Relaxed point defects in Mg2HgSe3 (Cc)

Each is one defect in a periodic cell, named by the atoms that it adds and removes. Nearby atoms may have rearranged, and its site needn't be the most stable one. Unless it was free, the lattice is the bulk crystal's, which may come from another functional.

One Hg vacancy (Hg7Mg16Se24, charge -1, atomic moments summing to 0.6 μB), relaxed in r2SCAN+rVV10:
47
Lattice="-6.1354 -6.3544 6.9364 -6.1354 6.3544 6.9364 -8.5381 -6.3544 -6.9316" pbc="T T T"
Mg -9.779 -7.379 -3.489
Se -10.905 -5.253 -2.606
Se -7.369 -3.055 -2.565
Mg -10.995 -9.461 0.002
Mg -11.015 -5.351 -0.031
Mg -7.285 -3.155 -0.004
Hg -11.032 -1.084 0.034
Hg -3.668 -1.068 0.051
Se -12.212 -7.404 0.816
Se -8.575 -5.209 0.821
Se -12.253 -3.287 0.901
Se -4.889 -3.292 0.929
Se -1.114 -1.073 0.878
Se -8.46 -1.073 0.953
Hg -15.95 -5.234 3.228
Mg -15.882 -9.525 3.326
Mg -12.287 -7.379 3.35
Hg -8.571 -5.268 3.528
Mg -12.214 -3.216 3.469
Mg -4.878 -3.178 3.515
Mg -8.531 -1.047 3.539
Hg -12.256 1.106 3.506
Mg -8.536 3.159 3.478
Hg -4.976 0.951 3.575
Se -17.102 -7.46 4.283
Se -9.857 -7.491 4.27
Se -13.479 -1.138 4.288
Se -13.414 -5.297 4.358
Se -6.031 -5.313 4.385
Se -17.127 -3.092 4.354
Se -9.835 -3.082 4.41
Se -9.713 1.07 4.399
Se -6.14 3.262 4.374
Se -6.145 -1.182 4.477
Mg -13.475 -5.326 6.915
Mg -6.187 -5.223 6.967
Mg -9.665 -3.161 7.004
Hg -13.456 -1.08 6.995
Mg -9.665 1.036 6.989
Mg -6.159 3.097 6.961
Se -7.208 0.882 7.585
Se -7.275 -3.101 7.739
Se -18.379 -5.21 7.75
Se -11.05 -5.213 7.786
Se -14.721 -3.288 7.845
Se -10.922 -1.059 7.854
Mg -11 -1.06 10.419

One interstitial Hg atom (Hg9Mg16Se24, charge +1, atomic moments summing to 0.7 μB), relaxed in r2SCAN+rVV10:
49
Lattice="-6.1354 -6.3544 6.9364 -6.1354 6.3544 6.9364 -8.5381 -6.3544 -6.9316" pbc="T T T"
Mg -9.926 -7.392 -3.534
Mg -9.797 -3.188 -3.462
Se -10.981 -5.281 -2.598
Se -7.414 -3.038 -2.542
Mg -11.153 -5.28 -0.075
Mg -11.157 -9.578 -0.045
Hg -14.687 -7.444 0.034
Mg -7.282 -3.182 -0.004
Hg -10.846 -1.148 0.014
Hg -3.827 -1.089 0.065
Se -12.301 -3.231 0.8
Se -12.136 -7.424 0.895
Se -4.936 -3.341 0.932
Se -8.391 -1.068 0.946
Se -1.279 -1.065 0.86
Se -8.849 -4.936 1.026
Mg -12.27 -3.246 3.319
Hg -12.334 1.256 3.306
Mg -12.312 -7.365 3.442
Hg -15.983 -5.271 3.494
Mg -4.946 -3.196 3.478
Mg -8.618 -1.016 3.489
Hg -5 1.095 3.522
Mg -8.688 3.064 3.63
Hg -8.741 -5.201 3.783
Se -13.55 -1.104 3.841
Se -17.184 -7.486 4.303
Se -9.909 -7.506 4.304
Se -6.204 -1.137 4.294
Se -6.263 3.29 4.35
Se -13.429 -5.261 4.359
Se -6.154 -5.273 4.363
Se -17.226 -3.076 4.36
Se -9.97 -2.97 4.474
Se -9.877 0.987 4.462
Hg -12.307 -1.212 6.163
Mg -6.161 -5.4 6.909
Mg -13.441 -5.313 6.895
Mg -6.142 3.282 6.902
Mg -9.614 -3.219 7.015
Mg -9.645 1.101 6.995
Se -18.411 -5.34 7.635
Se -11.064 -5.159 7.771
Hg -14.552 -1.074 7.763
Se -7.249 1.18 7.764
Se -7.249 -3.33 7.867
Se -15.005 -3.587 8.016
Se -10.467 -1.057 8.056
Mg -11.103 -1.027 10.516

Se in place of one Hg atom (Hg7Mg16Se25, charge +2), relaxed in r2SCAN+rVV10:
48
Lattice="-6.1354 -6.3544 6.9364 -6.1354 6.3544 6.9364 -8.5381 -6.3544 -6.9316" pbc="T T T"
Mg -9.715 -7.413 -3.537
Mg -9.695 -3.155 -3.423
Se -10.854 -5.299 -2.636
Se -7.323 -3.063 -2.559
Mg -10.936 -5.244 -0.087
Mg -14.63 -11.716 -0.032
Mg -14.607 -3.182 -0.016
Mg -7.261 -3.169 0.003
Hg -3.663 -1.143 -0.049
Hg -10.99 -1.084 0.128
Se -12.139 -7.39 0.846
Se -8.564 -5.213 0.804
Se -12.246 -3.311 0.897
Se -4.864 -3.302 0.937
Se -8.427 -1.076 0.923
Se -1.131 -1.1 0.852
Hg -4.791 1.348 3.443
Mg -12.249 -7.387 3.47
Hg -8.615 -5.252 3.473
Mg -12.199 -3.179 3.45
Mg -4.863 -3.23 3.49
Mg -8.628 -1.024 3.456
Hg -12.257 1.068 3.526
Hg -15.908 -5.365 3.839
Se -9.827 -7.483 4.226
Se -17.21 -7.549 4.343
Se -17.133 -3.076 4.321
Se -13.47 -1.145 4.285
Se -6.114 -1.026 4.346
Se -13.349 -5.278 4.378
Se -6.082 -5.26 4.373
Se -9.821 -3.062 4.372
Se -9.711 1.074 4.376
Se -6.213 3.315 4.384
Mg -13.435 -5.321 6.944
Mg -17.089 -3.213 6.876
Mg -9.872 -3.142 6.903
Se -6.13 -1.075 6.876
Mg -9.86 0.976 6.896
Hg -13.516 -1.095 6.96
Se -10.995 -5.269 7.755
Se -18.378 -5.207 7.768
Se -14.731 -3.301 7.814
Se -7.391 -3.195 7.797
Se -7.312 0.916 7.762
Se -10.98 -1.078 7.864
Mg -14.72 -3.201 10.359
Mg -11.08 -1 10.406
